Relaxed point defects in In2Se2S (Cc)

Each is one defect in a periodic cell, named by the atoms that it adds and removes. Nearby atoms may have rearranged, and its site needn't be the most stable one. Unless it was free, the lattice is the bulk crystal's, which may come from another functional.

S in place of one In atom (In19S11Se20, charge +1), loosely relaxed in r2SCAN:
50
Lattice="9.2048 0 -6.9814 0 12.2666 0 8.4424 6.1333 6.4885" pbc="T T T"
S 8.235 1.693 -6.202
Se 8.234 9.32 -6.168
In 11.762 3.114 -3.819
In 11.964 11.161 -3.593
In 8.458 4.936 -3.515
In 8.192 9.246 -3.541
In 4.595 3.085 -3.35
In 4.877 11.18 -3.364
Se 14.005 7.064 -2.954
Se 10.492 13.217 -2.89
Se 14.254 15.044 -2.928
Se 7.142 2.778 -2.772
Se 10.702 8.893 -2.787
S 14.252 11.157 -2.816
S 10.706 5.019 -2.717
Se 7.03 7.025 -2.684
Se 3.606 8.939 -2.683
S 7.198 11.271 -2.711
Se 3.4 0.897 -2.548
S 3.576 5.106 -2.508
S 16.946 9.5 -0.789
In 14.33 7.231 -0.349
In 10.877 13.448 -0.316
In 14.136 15.248 -0.332
In 10.586 9.363 -0.231
In 7.058 2.874 -0.13
In 7.08 7.168 -0.072
In 3.365 9.071 -0.066
In 0.221 7.078 0.039
In 3.804 13.337 0.111
Se 16.124 11.32 0.367
Se 12.926 5.193 0.489
Se 5.923 9.43 0.491
Se 13.077 9.407 0.492
Se 9.278 11.479 0.461
Se 9.575 15.606 0.496
Se 2.655 3.261 0.655
Se 5.785 5.071 0.692
S 13.061 13.339 0.681
Se 2.253 11.283 0.812
S 6.129 13.114 0.766
S 2.447 7.067 0.936
S 9.278 7.657 1.249
In 9.835 11.241 3.011
In 6.008 9.218 3.109
In 9.528 15.361 3.12
Se 8.7 8.679 3.177
In 6.249 4.977 3.31
Se 8.259 13.133 3.919
S 8.528 5.073 4.085

S in place of one In atom (In19S11Se20, charge +2, atomic moments summing to 0.6 μB), loosely relaxed in r2SCAN:
50
Lattice="9.2048 0 -6.9814 0 12.2666 0 8.4424 6.1333 6.4885" pbc="T T T"
Se 8.224 9.291 -6.173
S 8.189 1.578 -6.058
In 11.755 3.139 -3.726
In 11.994 11.163 -3.588
In 8.189 9.243 -3.543
In 4.594 3.107 -3.384
In 8.441 4.957 -3.427
In 4.888 11.171 -3.391
Se 14.012 7.075 -3.001
Se 14.251 15.036 -2.963
Se 10.501 13.219 -2.896
Se 7.135 2.77 -2.767
Se 10.703 8.907 -2.796
S 14.274 11.13 -2.765
S 10.724 5.101 -2.738
Se 6.982 7.03 -2.699
Se 3.616 8.932 -2.709
S 7.195 11.266 -2.693
S 3.543 5.091 -2.493
S 17.301 9.332 -0.499
In 14.27 7.278 -0.409
In 14.132 15.23 -0.355
In 10.891 13.423 -0.308
In 10.536 9.349 -0.242
In 7.068 2.865 -0.137
In 7.018 7.197 -0.088
In 3.351 9.113 -0.104
In 0.26 7.098 0.012
In 3.743 13.303 0.014
Se 16.302 11.204 0.391
Se 9.255 11.492 0.443
Se 12.949 5.196 0.465
Se 13.05 9.448 0.466
Se 5.907 9.482 0.452
Se 9.578 15.586 0.482
Se 2.625 3.327 0.656
Se 5.769 5.052 0.694
S 13.088 13.301 0.66
Se 2.213 11.308 0.82
S 6.017 13.194 0.835
S 2.464 7.128 0.957
S 9.232 7.638 1.226
In 5.999 9.244 3.048
In 9.814 11.237 2.988
In 9.534 15.357 3.103
Se 8.672 8.688 3.203
In 6.271 4.983 3.306
Se 11.824 7.038 3.879
Se 8.253 13.137 3.909
S 8.546 5.074 4.066

Se in place of one In atom (In19S10Se21, charge +3), loosely relaxed in r2SCAN:
50
Lattice="9.2048 0 -6.9814 0 12.2666 0 8.4424 6.1333 6.4885" pbc="T T T"
Se 9.149 3.046 -6.927
Se 8.235 9.301 -6.184
Se 8.006 5.044 -6.056
S 8.268 1.361 -5.929
In 11.682 3.131 -3.557
In 8.192 9.263 -3.552
In 12.008 11.163 -3.594
In 4.605 3.125 -3.398
In 4.887 11.15 -3.431
In 8.424 4.98 -3.339
Se 14.041 7.107 -2.987
Se 14.215 15.052 -3.007
Se 10.474 13.189 -2.856
Se 7.142 2.764 -2.759
Se 10.707 8.913 -2.807
S 14.29 11.143 -2.779
S 10.732 5.189 -2.748
Se 6.948 7.057 -2.724
S 7.186 11.289 -2.715
S 3.526 5.052 -2.427
In 14.301 7.298 -0.401
In 14.153 15.228 -0.385
In 10.567 9.354 -0.254
In 10.899 13.413 -0.263
In 7.032 2.912 -0.139
In 7.006 7.238 -0.119
In 3.378 9.099 -0.136
In 3.674 13.193 -0.109
In 0.31 7.137 0.005
Se 12.975 5.207 0.43
Se 5.918 9.538 0.413
Se 13.097 9.479 0.457
Se 9.263 11.485 0.452
Se 9.554 15.572 0.485
S 13.123 13.298 0.647
Se 2.302 3.226 0.686
Se 5.753 5.103 0.684
Se 2.178 11.265 0.811
S 5.829 13.372 0.934
S 2.503 7.135 0.965
S 9.233 7.633 1.184
In 5.995 9.272 2.995
In 9.829 11.246 2.988
Se 8.676 8.685 3.148
In 9.523 15.365 3.107
In 6.27 5.01 3.284
Se 12.054 15.056 3.747
Se 11.8 7.035 3.793
Se 8.255 13.134 3.916
S 8.53 5.067 4.09

Se in place of one In atom (In19S10Se21, charge +1), loosely relaxed in r2SCAN:
50
Lattice="9.2048 0 -6.9814 0 12.2666 0 8.4424 6.1333 6.4885" pbc="T T T"
S 8.21 1.362 -6.186
Se 8.205 9.384 -6.181
In 11.689 3.117 -3.702
In 11.944 11.161 -3.592
In 8.364 5.039 -3.537
In 8.159 9.27 -3.548
In 4.588 3.117 -3.408
In 4.874 11.188 -3.41
Se 13.953 7.085 -3.026
Se 14.209 15.076 -2.99
Se 10.456 13.202 -2.854
Se 7.131 2.816 -2.808
S 10.648 5.104 -2.793
Se 10.678 8.93 -2.832
S 14.215 11.205 -2.773
Se 6.928 7.085 -2.711
Se 3.609 8.962 -2.705
S 7.174 11.304 -2.704
S 3.57 5.11 -2.513
Se 17.568 9.269 -0.533
In 14.234 7.281 -0.444
In 14.12 15.241 -0.376
In 7.077 2.933 -0.169
In 10.518 9.171 -0.228
In 10.847 13.359 -0.245
In 7.253 7.179 -0.097
In 3.436 9.062 -0.079
In 0.206 7.159 0.039
In 3.834 13.23 0.001
Se 16.19 11.356 0.347
Se 12.928 5.201 0.446
Se 13.061 9.448 0.437
Se 5.976 9.41 0.524
Se 9.307 11.375 0.532
Se 9.595 15.581 0.484
Se 5.796 5.12 0.632
S 13.084 13.316 0.644
Se 2.663 3.214 0.668
Se 2.263 11.271 0.79
S 6.105 13.215 0.802
S 2.446 7.094 0.914
S 9.387 7.427 1.074
In 5.992 9.285 3.139
In 9.764 11.187 3.124
In 9.522 15.399 3.111
In 6.24 5.019 3.24
Se 8.547 8.836 3.752
Se 11.817 7.049 3.88
Se 8.264 13.199 3.92
S 8.497 5.104 4.068

Se in place of one In atom (In19S10Se21, charge +2, atomic moments summing to 0.6 μB), loosely relaxed in r2SCAN:
50
Lattice="9.2048 0 -6.9814 0 12.2666 0 8.4424 6.1333 6.4885" pbc="T T T"
Se 8.221 9.326 -6.176
S 8.126 1.405 -6.033
In 11.742 3.138 -3.704
In 11.995 11.165 -3.583
In 8.181 9.267 -3.546
In 4.594 3.11 -3.387
In 8.431 4.987 -3.441
In 4.875 11.171 -3.402
Se 13.989 7.068 -3.025
Se 14.244 15.042 -2.968
Se 10.496 13.215 -2.887
Se 7.138 2.791 -2.778
Se 10.693 8.919 -2.793
S 14.274 11.135 -2.758
S 10.716 5.112 -2.744
Se 6.98 7.054 -2.695
Se 3.612 8.934 -2.71
S 7.182 11.292 -2.711
S 3.54 5.094 -2.498
Se 17.417 9.263 -0.504
In 14.22 7.254 -0.431
In 14.132 15.228 -0.358
In 10.896 13.421 -0.296
In 10.531 9.353 -0.236
In 7.08 2.881 -0.146
In 7.048 7.205 -0.083
In 3.367 9.101 -0.1
In 0.248 7.126 0.016
In 3.78 13.277 0.013
Se 16.285 11.248 0.391
Se 12.91 5.174 0.455
Se 13.049 9.44 0.459
Se 5.918 9.483 0.459
Se 9.253 11.496 0.451
Se 9.589 15.591 0.485
S 13.103 13.286 0.65
Se 2.653 3.302 0.669
Se 5.784 5.065 0.682
Se 2.231 11.302 0.82
S 6.049 13.2 0.833
S 2.458 7.122 0.949
S 9.245 7.64 1.232
In 9.804 11.242 2.999
In 5.99 9.245 3.056
In 9.53 15.371 3.107
Se 8.658 8.695 3.23
In 6.268 4.987 3.296
Se 11.825 7.042 3.884
Se 8.251 13.152 3.912
S 8.539 5.087 4.07

In in place of one S atom (In21S9Se20, charge +1), relaxed in r2SCAN:
50
Lattice="9.2048 0 -6.9814 0 12.2666 0 8.4424 6.1333 6.4885" pbc="T T T"
S 8.243 1.049 -6.034
In 11.238 3.235 -3.78
In 8.742 4.683 -3.678
In 8.151 9.155 -3.633
In 11.989 11.238 -3.641
In 4.598 3.193 -3.431
In 4.882 11.207 -3.319
Se 13.815 15.298 -3.02
Se 13.947 7.164 -2.937
Se 10.378 13.139 -2.86
Se 7.102 2.732 -2.798
Se 7.254 6.79 -2.815
Se 10.691 9.018 -2.843
S 14.244 11.275 -2.82
Se 3.572 8.984 -2.704
S 7.165 11.088 -2.583
S 3.583 5.195 -2.546
In 10.854 6.006 -1.475
In 14.083 15.222 -0.41
In 14.429 7.29 -0.331
In 10.837 13.345 -0.286
In 7.009 2.927 -0.191
In 7.291 7.127 -0.192
In 10.576 9.334 -0.236
In 3.49 9.04 -0.064
In 0.208 7.158 -0.002
In 3.787 13.284 -0.011
Se 16.62 15.517 0.237
Se 16.421 11.235 0.275
Se 13.115 9.471 0.421
Se 9.561 15.58 0.426
Se 12.997 5.218 0.519
Se 6.048 9.349 0.516
Se 9.251 11.411 0.55
Se 2.546 3.263 0.596
Se 5.786 5.147 0.601
S 13.058 13.309 0.628
S 9.599 7.244 0.67
Se 2.294 11.255 0.748
S 2.436 7.099 0.926
S 6.033 13.257 0.858
In 9.755 11.281 3.149
In 9.502 15.492 3.102
In 6.129 5.074 3.223
In 6.019 9.32 3.152
Se 8.558 8.988 3.748
Se 11.821 7.097 3.861
Se 8.236 13.296 3.883
S 8.399 5.157 4.03
In 8.491 9.1 6.359

In in place of one S atom (In21S9Se20, charge +3), relaxed in r2SCAN:
50
Lattice="9.2048 0 -6.9814 0 12.2666 0 8.4424 6.1333 6.4885" pbc="T T T"
In 9.258 2.948 -6.75
Se 8.204 9.428 -6.115
S 8.102 0.98 -5.949
Se 8.162 5.167 -5.812
In 11.557 11.035 -3.853
In 4.706 3.259 -3.546
In 7.963 9.297 -3.512
In 4.721 11.214 -3.518
In 8.525 5.102 -3.206
S 13.849 11.514 -3.086
Se 13.945 7.354 -3.034
Se 10.682 13.402 -3.036
Se 10.506 8.876 -2.883
S 6.997 11.381 -2.769
Se 7.169 2.815 -2.724
Se 6.789 7.075 -2.74
S 3.69 5.161 -2.484
In 10.28 5.238 -0.915
In 14.377 7.334 -0.448
In 3.48 13.221 -0.437
In 10.929 13.173 -0.428
In 14.167 15.159 -0.354
In 10.594 9.21 -0.28
In 7.108 7.276 -0.163
In 6.812 2.988 -0.142
In 3.548 9.062 -0.135
Se 12.846 5.179 0.232
In 0.289 7.208 0.166
Se 13.122 9.523 0.302
Se 6.063 9.561 0.54
Se 2.101 11.172 0.506
Se 9.424 15.294 0.535
S 9.49 7.143 0.614
Se 9.332 11.325 0.573
S 13.076 13.281 0.639
Se 5.709 5.231 0.687
Se 2.629 3.102 0.752
S 5.65 13.278 0.814
S 2.578 7.12 0.909
In 3.884 13.976 2.759
In 6.364 5.428 3.23
In 6.016 9.579 3.184
In 9.866 11.301 3.226
In 9.469 15.482 3.262
Se 11.726 7.198 3.493
Se 12.03 15.094 3.699
S 8.679 5.4 3.88
Se 8.464 9.183 4.026
Se 8.299 13.245 4.018
Se 5.518 15.362 4.118

In in place of one S atom (In21S9Se20, charge -1), loosely relaxed in r2SCAN:
50
Lattice="9.2048 0 -6.9814 0 12.2666 0 8.4424 6.1333 6.4885" pbc="T T T"
In 9.219 3.018 -6.926
Se 8.221 9.383 -6.173
S 8.195 1.004 -6.046
In 11.898 11.229 -3.636
In 11.605 3.439 -3.472
In 8.549 5.175 -3.464
In 8.056 9.24 -3.534
In 4.591 3.119 -3.436
In 4.89 11.205 -3.366
Se 14.038 7.093 -2.97
Se 14.32 15.017 -3.033
Se 10.626 8.979 -2.869
Se 10.458 13.238 -2.892
Se 7.093 2.86 -2.831
Se 6.663 7.166 -2.795
S 14.168 11.236 -2.809
Se 3.604 8.972 -2.692
S 3.617 5.154 -2.572
S 7.181 11.308 -2.647
In 10.986 5.98 -1.993
In 14.168 15.166 -0.446
In 14.372 7.182 -0.335
In 10.842 13.276 -0.33
In 6.995 2.919 -0.238
In 7.188 7.164 -0.238
In 10.543 9.148 -0.24
In 0.195 7.14 0.041
In 3.484 9.073 -0.049
In 3.708 13.332 -0.036
Se 16.337 11.292 0.301
Se 13.078 9.374 0.4
Se 9.553 15.494 0.41
Se 12.953 5.11 0.483
S 9.514 7.062 0.514
Se 6.027 9.4 0.579
Se 9.303 11.305 0.554
S 13.056 13.296 0.619
Se 2.514 3.254 0.719
Se 5.796 5.12 0.652
Se 2.256 11.265 0.732
S 5.985 13.238 0.773
S 2.463 7.085 0.892
In 9.554 15.469 3.073
In 6.045 9.312 3.207
In 9.781 11.242 3.169
In 6.275 4.991 3.262
Se 11.761 7.061 3.817
Se 8.564 9.007 3.878
Se 8.302 13.279 3.892
S 8.564 5.199 3.981

In in place of one S atom (In21S9Se20, charge +2, atomic moments summing to 0.6 μB), loosely relaxed in r2SCAN:
50
Lattice="9.2048 0 -6.9814 0 12.2666 0 8.4424 6.1333 6.4885" pbc="T T T"
S 8.185 1.018 -6.04
Se 8.069 5.139 -6.029
In 11.403 3.23 -3.788
In 11.957 11.247 -3.693
In 8.135 9.261 -3.643
In 4.679 3.246 -3.487
In 8.835 4.895 -3.467
In 4.809 11.237 -3.344
Se 13.963 15.242 -3.078
Se 13.907 7.156 -3.007
Se 10.676 9.014 -2.93
Se 10.376 13.194 -2.877
Se 7.206 2.832 -2.82
Se 7.156 6.925 -2.83
S 14.204 11.31 -2.842
Se 3.6 8.982 -2.707
S 7.13 11.259 -2.736
S 3.611 5.196 -2.545
In 10.492 5.372 -0.846
In 14.147 15.13 -0.472
In 14.402 7.288 -0.426
In 10.618 9.242 -0.332
In 10.909 13.208 -0.319
In 6.952 2.931 -0.229
In 7.183 7.195 -0.225
In 3.51 9.097 -0.06
In 3.75 13.318 -0.057
In 0.252 7.166 0.037
Se 16.641 15.539 0.207
Se 12.978 5.162 0.41
Se 13.13 9.464 0.362
Se 6.063 9.44 0.522
Se 9.293 11.321 0.527
Se 9.524 15.386 0.529
Se 2.527 3.316 0.578
Se 5.781 5.155 0.594
S 13.1 13.278 0.644
S 9.531 7.213 0.676
Se 2.251 11.292 0.701
S 6 13.249 0.802
S 2.504 7.117 0.894
In 9.78 11.252 3.148
In 6.181 5.113 3.211
In 5.995 9.343 3.168
In 9.502 15.459 3.238
Se 11.825 7.184 3.799
Se 8.521 9.011 3.808
Se 8.237 13.252 3.917
S 8.465 5.227 3.977
In 8.447 9.101 6.433

In in place of one Se atom (In21S10Se19, charge +1), loosely relaxed in r2SCAN:
50
Lattice="9.2048 0 -6.9814 0 12.2666 0 8.4424 6.1333 6.4885" pbc="T T T"
Se 8.124 9.545 -6.11
S 8.456 1.38 -5.972
In 11.877 2.558 -4.131
In 8.485 4.917 -3.721
S 10.904 4.757 -3.572
In 8.095 9.225 -3.484
In 11.852 10.972 -3.55
In 4.579 3.093 -3.326
In 4.85 11.356 -3.233
Se 10.396 13.034 -2.851
Se 7.133 2.812 -2.791
Se 6.972 6.91 -2.792
Se 13.987 7.094 -2.794
Se 10.613 8.765 -2.824
S 14.143 11.177 -2.819
Se 14.252 15.024 -2.816
S 3.519 5.195 -2.479
S 7.14 11.199 -2.484
Se 3.363 1.057 -2.237
In 17.63 13.469 -0.502
In 10.847 13.282 -0.287
In 7.052 2.783 -0.155
In 7.206 7.025 -0.178
In 14.589 7.327 -0.204
In 10.533 8.933 -0.191
In 3.509 9.149 -0.154
In 13.998 15.35 -0.231
In 2.695 4.744 0.023
Se 16.179 11.423 0.237
Se 9.575 15.532 0.398
Se 13.037 9.393 0.54
Se 9.356 11.236 0.476
In 3.751 13.4 0.539
Se 12.983 5.385 0.613
Se 6.019 9.253 0.569
Se 5.643 4.959 0.706
S 13.025 13.354 0.723
S 9.432 6.991 0.753
S 2.323 7.191 0.824
Se 2.243 11.184 0.827
S 6.159 13.036 0.767
In 9.514 15.5 3.038
In 9.656 11.255 3.051
In 5.986 9.23 3.205
In 6.139 4.988 3.395
Se 12.041 15.182 3.738
Se 8.549 8.986 3.767
Se 8.244 13.312 3.855
S 8.472 5.201 3.959
In 8.572 9.486 6.356

In in place of one Se atom (In21S10Se19, charge +3), relaxed in r2SCAN:
50
Lattice="9.2048 0 -6.9814 0 12.2666 0 8.4424 6.1333 6.4885" pbc="T T T"
In 9.193 7.258 -6.882
Se 8.156 9.533 -6.051
S 8.412 1.176 -5.957
In 11.987 11.219 -3.727
In 8.262 5.102 -3.592
In 4.572 3.006 -3.408
In 8.008 9.361 -3.388
In 11.573 3.179 -3.073
S 10.641 5.341 -3.119
Se 13.933 7.146 -2.857
Se 10.562 9.095 -2.882
Se 10.385 13.182 -2.851
Se 14.122 15.075 -2.936
Se 7.132 2.848 -2.792
Se 6.778 7.113 -2.734
S 14.177 11.252 -2.741
S 3.478 5.09 -2.5
S 6.699 11.331 -2.532
Se 3.416 0.908 -2.355
In 5.04 12.086 -0.456
In 14.576 7.288 -0.28
In 14.107 15.215 -0.274
In 7.128 2.925 -0.187
In 7.276 7.11 -0.161
In 3.444 8.921 -0.202
In 10.578 8.993 -0.237
In 10.815 13.224 -0.193
In 0.217 3.157 0.016
In 2.836 4.601 -0.018
Se 12.911 5.256 0.262
Se 16.265 11.288 0.295
Se 9.65 15.547 0.436
Se 13.085 9.381 0.483
Se 9.298 11.218 0.507
Se 5.939 9.258 0.615
Se 2.64 11.271 0.596
S 13.08 13.228 0.632
Se 5.703 5.055 0.675
S 9.513 7.022 0.696
S 2.34 7.021 0.88
S 6.189 13.42 1.139
In 12.945 17.312 2.817
In 9.572 11.233 3.1
In 9.413 15.44 3.075
In 5.993 9.296 3.29
In 6.126 5.074 3.356
Se 11.947 15.011 3.665
Se 8.542 8.964 3.862
S 8.432 5.163 4.01
Se 8.172 13.284 3.964

In in place of one Se atom (In21S10Se19, charge +5), relaxed in r2SCAN:
50
Lattice="9.2048 0 -6.9814 0 12.2666 0 8.4424 6.1333 6.4885" pbc="T T T"
In 9.253 7.227 -6.903
Se 8.217 9.505 -6.066
S 8.015 0.99 -6.02
In 12.015 11.252 -3.596
In 4.66 2.813 -3.506
In 8.291 5.096 -3.48
In 8.05 9.403 -3.4
S 10.669 5.356 -3.106
In 11.595 3.191 -2.985
Se 13.786 7.039 -2.988
Se 7.204 2.769 -2.855
Se 10.594 9.086 -2.871
Se 14.14 14.999 -2.919
Se 10.404 13.191 -2.761
S 14.243 11.137 -2.685
Se 6.834 7.137 -2.644
S 6.72 11.324 -2.535
Se 3.372 0.832 -2.424
In 3.871 5.643 -0.583
In 16.9 9.2 -0.599
In 14.174 7.066 -0.36
In 4.916 12.238 -0.421
In 7.261 2.788 -0.268
In 14.171 15.09 -0.25
In 10.592 9.106 -0.234
In 7.471 7.237 -0.122
In 3.42 9.147 -0.124
In 10.859 13.208 -0.108
Se 12.721 4.996 0.282
Se 13.114 9.367 0.418
Se 16.163 11.438 0.424
Se 9.231 11.259 0.508
Se 9.696 15.538 0.465
Se 5.964 9.321 0.586
Se 6.032 5.083 0.689
Se 2.574 11.41 0.725
S 13.116 13.156 0.728
S 2.463 7.045 0.862
S 9.618 7.196 0.892
S 6.187 13.459 1.154
In 12.997 17.206 2.839
In 9.401 11.165 3.103
In 9.418 15.418 3.094
In 5.905 9.179 3.199
In 6.125 5.016 3.524
S 11.914 11.132 3.635
Se 11.928 14.963 3.772
Se 8.475 8.87 3.94
S 8.463 5.185 3.971
Se 8.14 13.271 3.981

In in place of one Se atom (In21S10Se19, charge -1), loosely relaxed in r2SCAN:
50
Lattice="9.2048 0 -6.9814 0 12.2666 0 8.4424 6.1333 6.4885" pbc="T T T"
Se 8.297 9.404 -6.168
S 8.181 1.105 -6.068
In 11.823 3.744 -3.88
In 11.859 11.382 -3.657
In 8.323 5.098 -3.555
In 8.162 9.267 -3.544
In 4.551 2.959 -3.397
In 4.879 11.129 -3.433
Se 13.922 7.081 -2.955
Se 10.579 13.542 -2.967
Se 14.241 15.199 -2.954
Se 10.695 9.086 -2.896
Se 7.094 2.867 -2.782
Se 6.827 7.122 -2.756
S 14.105 11.251 -2.76
Se 3.591 8.91 -2.694
S 7.145 11.245 -2.638
S 10.459 5.215 -2.469
S 3.394 4.79 -2.154
In 10.911 13.43 -0.375
In 14.21 15.235 -0.359
In 14.363 7.21 -0.331
In 10.559 9.117 -0.271
In 7.271 7.141 -0.159
In 7.115 2.819 -0.138
In 3.409 9.007 -0.053
In 3.891 13.425 -0.005
In 0.136 7.098 0.087
In 2.688 3.684 0.287
Se 12.934 5.126 0.437
Se 16.183 11.339 0.37
Se 5.951 9.324 0.538
Se 13.065 9.398 0.479
Se 9.466 11.374 0.537
Se 9.608 15.564 0.508
S 6.234 12.979 0.588
S 13.106 13.31 0.606
Se 5.884 5.048 0.692
S 9.533 7.145 0.662
Se 2.361 11.294 0.718
S 2.459 6.876 0.76
In 9.53 15.403 3.124
In 5.857 9.325 3.158
In 9.647 11.158 3.162
In 6.313 5.102 3.331
Se 8.351 8.96 3.723
Se 11.78 6.923 3.8
Se 8.241 13.23 3.937
S 8.594 5.155 4.064
In 8.458 9.229 6.419

In in place of one Se atom (In21S10Se19, charge -3), loosely relaxed in r2SCAN:
50
Lattice="9.2048 0 -6.9814 0 12.2666 0 8.4424 6.1333 6.4885" pbc="T T T"
Se 8.319 9.266 -6.202
S 8.108 0.897 -6.05
In 11.548 3.285 -4.102
In 8.154 9.289 -3.58
In 11.874 11.416 -3.648
In 8.387 5.123 -3.514
In 4.8 11.145 -3.393
Se 13.873 7.069 -2.981
Se 10.698 9.077 -2.962
Se 14.162 15.151 -2.968
Se 7.083 2.912 -2.773
Se 6.877 7.142 -2.719
S 7.104 11.239 -2.657
S 14.11 11.218 -2.733
Se 10.412 13.329 -2.722
S 10.553 5.029 -2.543
Se 3.555 8.994 -2.526
In 14.323 7.131 -0.368
In 14.189 15.195 -0.392
In 10.593 9.125 -0.33
In 10.905 13.337 -0.198
In 7.184 2.921 -0.139
In 7.3 7.282 -0.103
In 2.842 4.074 0.015
In 3.929 1.518 0.138
In 0.154 6.921 0.084
In 0.283 2.839 0.208
In 3.101 9.122 0.242
Se 13.109 9.367 0.376
Se 16.248 11.164 0.422
Se 12.889 5.069 0.455
Se 9.348 11.297 0.505
S 2.507 6.582 0.628
S 9.595 7.158 0.631
Se 5.877 9.364 0.579
S 13.164 13.246 0.624
Se 9.672 15.552 0.593
Se 5.96 5.142 0.684
S 6.245 13.153 0.687
Se 2.39 11.749 0.78
In 12.998 9.157 2.998
In 9.575 11.082 3.115
In 5.899 9.295 3.18
In 9.529 15.382 3.215
In 6.219 5.045 3.342
S 11.932 11.214 3.805
Se 11.83 7.038 3.878
Se 8.359 8.917 3.855
Se 8.216 13.184 3.94
S 8.509 5.137 4.079

In in place of one Se atom (In21S10Se19, charge +2, atomic moments summing to 0.6 μB), relaxed in r2SCAN:
50
Lattice="9.2048 0 -6.9814 0 12.2666 0 8.4424 6.1333 6.4885" pbc="T T T"
In 9.15 7.231 -6.861
Se 8.164 9.545 -6.058
S 8.253 1.146 -6
In 11.82 3.31 -3.81
In 11.957 11.266 -3.747
In 8.323 5.065 -3.565
In 8.04 9.336 -3.409
In 4.557 2.934 -3.322
Se 10.518 13.361 -3.033
Se 14.284 15.148 -2.971
Se 13.922 7.132 -2.895
Se 10.59 9.123 -2.861
Se 7.121 2.828 -2.758
S 10.615 5.197 -2.844
Se 6.827 7.094 -2.722
S 14.152 11.264 -2.746
S 6.719 11.295 -2.553
Se 3.42 0.801 -2.336
S 3.423 4.887 -2.193
In 5.084 11.981 -0.447
In 10.859 13.397 -0.382
In 14.106 15.288 -0.366
In 14.418 7.289 -0.285
In 7.101 2.957 -0.156
In 7.363 7.118 -0.162
In 3.413 8.808 -0.187
In 10.568 9.137 -0.226
In 2.722 4.37 0.331
Se 12.81 5.237 0.271
Se 16.149 11.323 0.356
Se 9.383 11.381 0.541
Se 9.615 15.601 0.451
Se 5.916 9.245 0.578
Se 13.061 9.429 0.567
Se 2.641 11.181 0.58
S 13.073 13.319 0.571
Se 5.813 5.144 0.715
S 9.577 7.152 0.738
S 2.275 6.935 0.921
S 6.033 13.491 1.135
In 12.952 17.227 2.82
In 9.434 15.401 3.079
In 9.631 11.222 3.163
In 5.938 9.314 3.255
In 6.274 5.142 3.366
Se 11.962 14.91 3.671
Se 8.472 8.955 3.787
Se 8.182 13.251 3.977
S 8.571 5.164 4.057
In 8.442 9.276 6.44

In in place of one Se atom (In21S10Se19, charge +4, atomic moments summing to 0.7 μB), loosely relaxed in r2SCAN:
50
Lattice="9.2048 0 -6.9814 0 12.2666 0 8.4424 6.1333 6.4885" pbc="T T T"
In 9.279 7.213 -6.885
Se 8.18 9.484 -6.057
S 8.024 0.991 -5.999
In 12.014 11.293 -3.587
In 8.265 5.062 -3.479
In 8.058 9.368 -3.404
S 10.633 5.38 -3.085
In 11.6 3.233 -2.989
Se 13.805 6.995 -3.005
Se 10.606 9.103 -2.879
Se 14.128 15.002 -2.945
Se 7.169 2.774 -2.799
Se 10.401 13.228 -2.751
Se 6.872 7.123 -2.566
Se 3.467 8.866 -2.629
S 14.227 11.126 -2.64
S 6.71 11.311 -2.576
Se 3.413 0.788 -2.372
In 4.14 6.187 -1.061
In 16.894 9.207 -0.58
In 5.103 12.125 -0.47
In 14.201 7.029 -0.394
In 14.156 15.06 -0.282
In 7.224 2.884 -0.197
In 10.596 9.132 -0.245
In 10.83 13.214 -0.091
In 7.49 7.173 -0.006
In 3.316 9.177 0
Se 12.719 4.98 0.253
Se 13.13 9.302 0.4
Se 16.139 11.441 0.435
Se 9.182 11.258 0.459
Se 9.697 15.54 0.519
Se 5.935 9.301 0.604
Se 6.01 5.092 0.729
S 13.091 13.155 0.741
S 2.439 7.018 0.797
Se 2.655 11.51 0.752
S 9.665 7.232 0.943
S 6.205 13.452 1.155
In 12.957 17.2 2.809
In 13.063 8.914 2.978
In 9.364 11.108 3.069
In 9.393 15.363 3.131
In 5.872 9.178 3.217
In 6.183 5 3.444
S 11.828 11.049 3.426
Se 8.428 8.831 3.953
Se 8.116 13.214 3.993
S 8.47 5.075 4.15

In in place of one Se atom (In21S10Se19, charge -2, atomic moments summing to 0.6 μB), relaxed in r2SCAN:
50
Lattice="9.2048 0 -6.9814 0 12.2666 0 8.4424 6.1333 6.4885" pbc="T T T"
Se 8.315 9.334 -6.179
S 8.189 1.032 -6.067
In 11.677 3.565 -3.893
In 8.162 9.273 -3.553
In 11.867 11.393 -3.649
In 8.329 5.115 -3.527
In 4.848 11.136 -3.398
Se 13.897 7.059 -2.956
Se 10.702 9.068 -2.933
Se 14.203 15.158 -2.941
Se 7.082 2.883 -2.78
Se 10.492 13.44 -2.849
Se 6.836 7.142 -2.722
S 14.106 11.222 -2.733
Se 3.58 8.931 -2.639
S 7.136 11.246 -2.643
S 3.442 4.938 -2.437
S 10.45 5.159 -2.425
In 14.204 15.195 -0.357
In 14.378 7.157 -0.342
In 10.597 9.101 -0.304
In 10.89 13.374 -0.287
In 7.131 2.862 -0.14
In 7.304 7.198 -0.119
In 0.127 3.031 0.02
In 3.288 9.026 0.049
In 3.877 13.615 0.047
In 0.145 7.005 0.083
In 2.763 3.934 0.264
Se 13.105 9.37 0.42
Se 16.182 11.276 0.402
Se 12.935 5.092 0.458
Se 9.395 11.313 0.497
Se 9.628 15.555 0.548
Se 5.914 9.332 0.562
S 6.213 13.066 0.641
S 13.12 13.261 0.62
Se 5.913 5.094 0.688
S 2.487 6.679 0.678
S 9.577 7.154 0.679
Se 2.396 11.47 0.746
In 12.989 9.121 3.036
In 9.611 11.118 3.111
In 5.865 9.298 3.174
In 9.525 15.385 3.166
In 6.263 5.057 3.338
Se 11.793 6.974 3.831
Se 8.351 8.933 3.771
Se 8.224 13.199 3.935
S 8.548 5.134 4.079
